Relaxed structures: Pnma GaO2H(100) on C2/m Ga2O3(100)

4 cells of GaO2H(100) on 3 of Ga2O3(100), with [010] along [001]; the film is strained by +1.8% and −2.2% in the plane and +0.7% along its normal. The learned potential PET-MAD placed the film on the substrate, for up to three pairs of terminations. DFT then relaxed up to 6 Å on each side of the interface, with the rest of the substrate held and the rest of the film rigid, and the same atoms of each slab alone.

The interface (80 Ga, 32 H and 136 O atoms), relaxed in r2SCAN+rVV10:
248
Lattice="0 5.807 0 -9.119 0 0 0 0 56" pbc="T T F"
O -7.601 1.219 6.875
O -4.562 1.219 6.875
O -1.522 1.219 6.875
O -7.599 4.522 6.893
O -4.56 4.522 6.893
O -1.52 4.522 6.893
Ga -6.081 5.777 7.151
Ga -3.042 5.777 7.151
Ga -0.002 5.777 7.151
Ga -7.6 2.866 7.752
Ga -4.56 2.866 7.752
Ga -1.52 2.866 7.752
O -6.08 2.854 8.814
O -3.04 2.854 8.814
O -0.001 2.854 8.814
O -6.079 5.8 9.042
O -3.04 5.8 9.042
O 0 5.8 9.042
Ga -7.599 5.769 10.057
Ga -4.559 5.769 10.057
Ga -1.52 5.769 10.057
Ga -6.081 2.958 10.763
Ga -3.042 2.958 10.763
Ga -0.002 2.958 10.763
O -7.601 4.153 10.898
O -4.561 4.153 10.898
O -1.522 4.153 10.898
O -7.6 1.573 10.967
O -4.561 1.573 10.967
O -1.521 1.573 10.967
O -6.079 2.749 12.786
O -3.04 2.749 12.786
O 0 2.749 12.786
O -6.079 0.141 12.874
O -3.04 0.141 12.874
O 0 0.141 12.874
Ga -7.599 1.353 12.954
Ga -4.559 1.353 12.954
Ga -1.52 1.353 12.954
Ga -6.079 4.341 13.762
Ga -3.04 4.341 13.762
Ga 0 4.341 13.762
O -7.599 4.299 14.801
O -4.559 4.299 14.801
O -1.52 4.299 14.801
O -7.599 1.485 14.884
O -4.559 1.485 14.884
O -1.52 1.485 14.884
Ga -6.079 1.442 15.923
Ga -3.04 1.442 15.923
Ga 0 1.442 15.923
Ga -7.599 4.431 16.731
Ga -4.559 4.431 16.731
Ga -1.52 4.431 16.731
O -6.079 5.643 16.811
O -3.04 5.643 16.811
O 0 5.643 16.811
O -6.079 3.035 16.899
O -3.04 3.035 16.899
O 0 3.035 16.899
O -7.599 4.206 18.728
O -4.559 4.206 18.728
O -1.52 4.206 18.728
O -7.599 1.599 18.816
O -4.559 1.599 18.816
O -1.52 1.599 18.816
Ga -6.079 2.811 18.896
Ga -3.04 2.811 18.896
Ga 0 2.811 18.896
Ga -7.599 5.799 19.703
Ga -4.559 5.799 19.703
Ga -1.52 5.799 19.703
O -6.079 5.756 20.742
O -3.04 5.756 20.742
O 0 5.756 20.742
O -6.079 2.943 20.826
O -3.04 2.943 20.826
O 0 2.943 20.826
Ga -7.599 2.9 21.865
Ga -4.559 2.9 21.865
Ga -1.52 2.9 21.865
Ga -6.079 0.081 22.672
Ga -3.04 0.081 22.672
Ga 0 0.081 22.672
O -7.599 1.293 22.752
O -4.559 1.293 22.752
O -1.52 1.293 22.752
O -7.599 4.492 22.84
O -4.559 4.492 22.84
O -1.52 4.492 22.84
O -6.12 3.08 24.715
O -3.026 3.088 24.728
O -9.1 5.679 24.679
O -6.117 5.664 24.654
O -3.026 5.658 24.652
O -9.099 3.068 24.758
Ga -4.574 4.262 24.826
Ga -1.502 4.277 24.848
Ga -7.609 4.293 24.873
Ga -9.092 1.468 25.648
Ga -6.142 1.47 25.562
Ga -3.015 1.466 25.553
O -4.585 1.438 26.485
O -1.514 1.438 26.611
O -7.587 1.436 26.718
O -4.608 4.389 26.728
O -1.478 4.389 26.782
O -7.604 4.383 26.863
Ga -3.055 4.373 27.73
Ga -6.061 4.372 27.876
Ga -0.013 4.375 27.922
Ga -4.548 1.46 28.335
Ga -1.575 1.464 28.52
O -3.113 2.731 28.549
O -3.11 0.198 28.57
Ga -7.605 1.47 28.667
O -5.941 0.177 28.816
O -5.96 2.734 28.764
O -0.046 2.741 28.829
O -0.046 0.192 28.85
O -2.126 1.469 30.549
O -7.09 4.356 30.543
O -2.147 4.369 30.527
O -7.242 1.469 30.622
H -3.104 1.469 30.588
H -3.122 4.37 30.554
H -8.011 4.36 30.899
H -8.134 1.464 31.108
Ga -6.048 2.93 31.312
Ga -6.044 5.803 31.273
Ga -1.348 2.946 31.543
Ga -1.345 5.795 31.536
O -4.833 1.464 31.656
O -4.811 4.368 31.723
O -0.199 1.468 31.997
O -0.16 4.368 31.961
O -7.035 0.019 33.003
O -2.56 0.019 32.98
O -7.039 2.908 33.015
O -2.562 2.915 32.984
Ga -3.747 1.466 33.369
Ga -3.744 4.371 33.367
Ga -8.172 1.461 33.533
Ga -8.16 4.37 33.507
H -5.761 0.017 33.906
H -5.763 2.919 33.924
H -1.174 0.018 34.082
H -1.175 2.916 34.084
O -4.812 0.02 34.257
O -4.811 2.913 34.262
O -0.226 0.009 34.361
O -0.226 2.919 34.359
O -7.578 1.462 35.441
O -3.018 1.462 35.441
O -7.578 4.366 35.441
O -3.018 4.366 35.441
H -6.642 1.499 35.79
H -2.082 1.499 35.79
H -6.642 4.402 35.79
H -2.082 4.402 35.79
Ga -8.713 0.006 36.297
Ga -4.154 0.006 36.297
Ga -8.713 2.909 36.297
Ga -4.154 2.909 36.297
O -5.309 1.451 36.783
O -0.75 1.451 36.783
O -5.309 4.354 36.783
O -0.75 4.354 36.783
O -7.585 0.003 37.889
O -3.026 0.003 37.889
O -7.585 2.906 37.889
O -3.026 2.906 37.889
Ga -6.433 1.46 38.374
Ga -1.874 1.46 38.374
Ga -6.433 4.363 38.374
Ga -1.874 4.363 38.374
H -8.92 0.049 38.89
H -4.36 0.049 38.89
H -8.92 2.953 38.89
H -4.36 2.953 38.89
O -5.3 0.012 39.232
O -0.741 0.012 39.232
O -5.3 2.916 39.232
O -0.741 2.916 39.232
O -7.08 1.465 40.352
O -2.52 1.465 40.352
O -7.08 4.368 40.352
O -2.52 4.368 40.352
H -8.018 1.431 40.698
H -3.458 1.431 40.698
H -8.018 4.334 40.698
H -3.458 4.334 40.698
Ga -5.946 0.016 41.212
Ga -1.386 0.016 41.212
Ga -5.946 2.92 41.212
Ga -1.386 2.92 41.212
O -4.793 1.474 41.693
O -0.234 1.474 41.693
O -4.793 4.377 41.693
O -0.234 4.377 41.693
O -7.076 0.019 42.798
O -2.517 0.019 42.798
O -7.076 2.923 42.798
O -2.517 2.923 42.798
Ga -8.227 1.465 43.286
Ga -3.668 1.465 43.286
Ga -8.227 4.369 43.286
Ga -3.668 4.369 43.286
H -5.739 2.878 43.795
H -1.179 2.878 43.795
H -5.739 5.782 43.795
H -1.179 5.782 43.795
O -4.802 0.012 44.145
O -0.243 0.012 44.145
O -4.802 2.915 44.145
O -0.243 2.915 44.145
O -7.588 1.457 45.267
O -3.028 1.457 45.267
O -7.588 4.36 45.267
O -3.028 4.36 45.267
H -6.64 1.457 45.581
H -2.08 1.457 45.581
H -6.64 4.36 45.581
H -2.08 4.36 45.581
Ga -8.712 0.005 46.131
Ga -4.152 0.005 46.131
Ga -8.712 2.909 46.131
Ga -4.152 2.909 46.131
O -5.324 1.457 46.558
O -0.765 1.457 46.558
O -5.324 4.361 46.558
O -0.765 4.361 46.558
O -7.651 0.006 47.746
O -3.091 0.006 47.746
O -7.651 2.909 47.746
O -3.091 2.909 47.746
Ga -6.424 1.458 48.109
Ga -1.865 1.458 48.109
Ga -6.424 4.361 48.109
Ga -1.865 4.361 48.109
H -4.624 0.006 48.966
H -0.065 0.006 48.966
H -4.624 2.91 48.966
H -0.065 2.91 48.966
O -5.59 0.006 49.113
O -1.031 0.006 49.113
O -5.59 2.909 49.113
O -1.031 2.909 49.113

The strained slab of Pnma GaO2H(100) alone (32 Ga, 32 H and 64 O atoms), relaxed in r2SCAN+rVV10:
128
Lattice="0 5.807 0 -9.119 0 0 0 0 32" pbc="T T F"
O -6.812 1.468 6.685
O -2.252 1.469 6.684
O -6.811 4.373 6.684
O -2.252 4.372 6.684
H -7.778 1.468 6.82
H -3.218 1.468 6.818
H -7.777 4.373 6.818
H -3.218 4.372 6.819
Ga -5.978 0.017 7.683
Ga -1.418 0.017 7.682
Ga -5.978 2.92 7.682
Ga -1.418 2.92 7.682
O -4.752 1.468 8.056
O -0.191 1.468 8.056
O -4.751 4.372 8.056
O -0.192 4.371 8.056
O -7.074 0.016 9.235
O -2.514 0.017 9.234
O -7.074 2.92 9.233
O -2.515 2.92 9.233
Ga -8.245 1.468 9.663
Ga -3.685 1.468 9.663
Ga -8.245 4.372 9.663
Ga -3.685 4.372 9.663
H -5.757 0.018 10.226
H -1.197 0.018 10.225
H -5.757 2.922 10.225
H -1.197 2.921 10.226
O -4.806 0.016 10.532
O -0.247 0.016 10.531
O -4.807 2.92 10.531
O -0.247 2.919 10.532
O -7.593 1.464 11.649
O -3.034 1.464 11.649
O -7.593 4.367 11.649
O -3.034 4.367 11.649
H -6.657 1.501 11.998
H -2.098 1.501 11.998
H -6.657 4.404 11.998
H -2.098 4.404 11.998
Ga -8.729 0.007 12.505
Ga -4.17 0.007 12.505
Ga -8.729 2.911 12.505
Ga -4.17 2.911 12.505
O -5.325 1.453 12.991
O -0.765 1.453 12.991
O -5.325 4.356 12.991
O -0.765 4.356 12.991
O -7.601 0.005 14.097
O -3.041 0.005 14.097
O -7.601 2.908 14.097
O -3.041 2.908 14.097
Ga -6.449 1.462 14.582
Ga -1.889 1.462 14.582
Ga -6.449 4.365 14.582
Ga -1.889 4.365 14.582
H -8.935 0.051 15.098
H -4.376 0.051 15.098
H -8.935 2.955 15.098
H -4.376 2.955 15.098
O -5.316 0.014 15.44
O -0.756 0.014 15.44
O -5.316 2.918 15.44
O -0.756 2.918 15.44
O -7.095 1.467 16.56
O -2.536 1.467 16.56
O -7.095 4.37 16.56
O -2.536 4.37 16.56
H -8.033 1.432 16.906
H -3.474 1.432 16.906
H -8.033 4.336 16.906
H -3.474 4.336 16.906
Ga -5.961 0.018 17.419
Ga -1.402 0.018 17.419
Ga -5.961 2.922 17.419
Ga -1.402 2.922 17.419
O -4.809 1.475 17.901
O -0.249 1.475 17.901
O -4.809 4.379 17.901
O -0.249 4.379 17.901
O -7.092 0.021 19.006
O -2.532 0.021 19.006
O -7.092 2.925 19.006
O -2.532 2.925 19.006
Ga -8.243 1.467 19.494
Ga -3.683 1.467 19.494
Ga -8.243 4.371 19.494
Ga -3.683 4.371 19.494
H -5.754 2.88 20.003
H -1.195 2.88 20.003
H -5.754 5.783 20.003
H -1.195 5.783 20.003
O -4.818 0.013 20.353
O -0.258 0.013 20.353
O -4.818 2.917 20.353
O -0.258 2.917 20.353
O -7.603 1.459 21.475
O -3.043 1.459 21.475
O -7.603 4.362 21.475
O -3.043 4.362 21.475
H -6.655 1.458 21.789
H -2.096 1.458 21.789
H -6.655 4.362 21.789
H -2.096 4.362 21.789
Ga -8.727 0.007 22.339
Ga -4.168 0.007 22.339
Ga -8.727 2.91 22.339
Ga -4.168 2.91 22.339
O -5.34 1.459 22.766
O -0.78 1.459 22.766
O -5.34 4.362 22.766
O -0.78 4.362 22.766
O -7.666 0.008 23.954
O -3.107 0.008 23.954
O -7.666 2.911 23.954
O -3.107 2.911 23.954
Ga -6.44 1.46 24.317
Ga -1.88 1.46 24.317
Ga -6.44 4.363 24.317
Ga -1.88 4.363 24.317
H -4.64 0.008 25.174
H -0.081 0.008 25.174
H -4.64 2.912 25.174
H -0.081 2.912 25.174
O -5.606 0.007 25.321
O -1.046 0.007 25.321
O -5.606 2.911 25.321
O -1.046 2.911 25.321
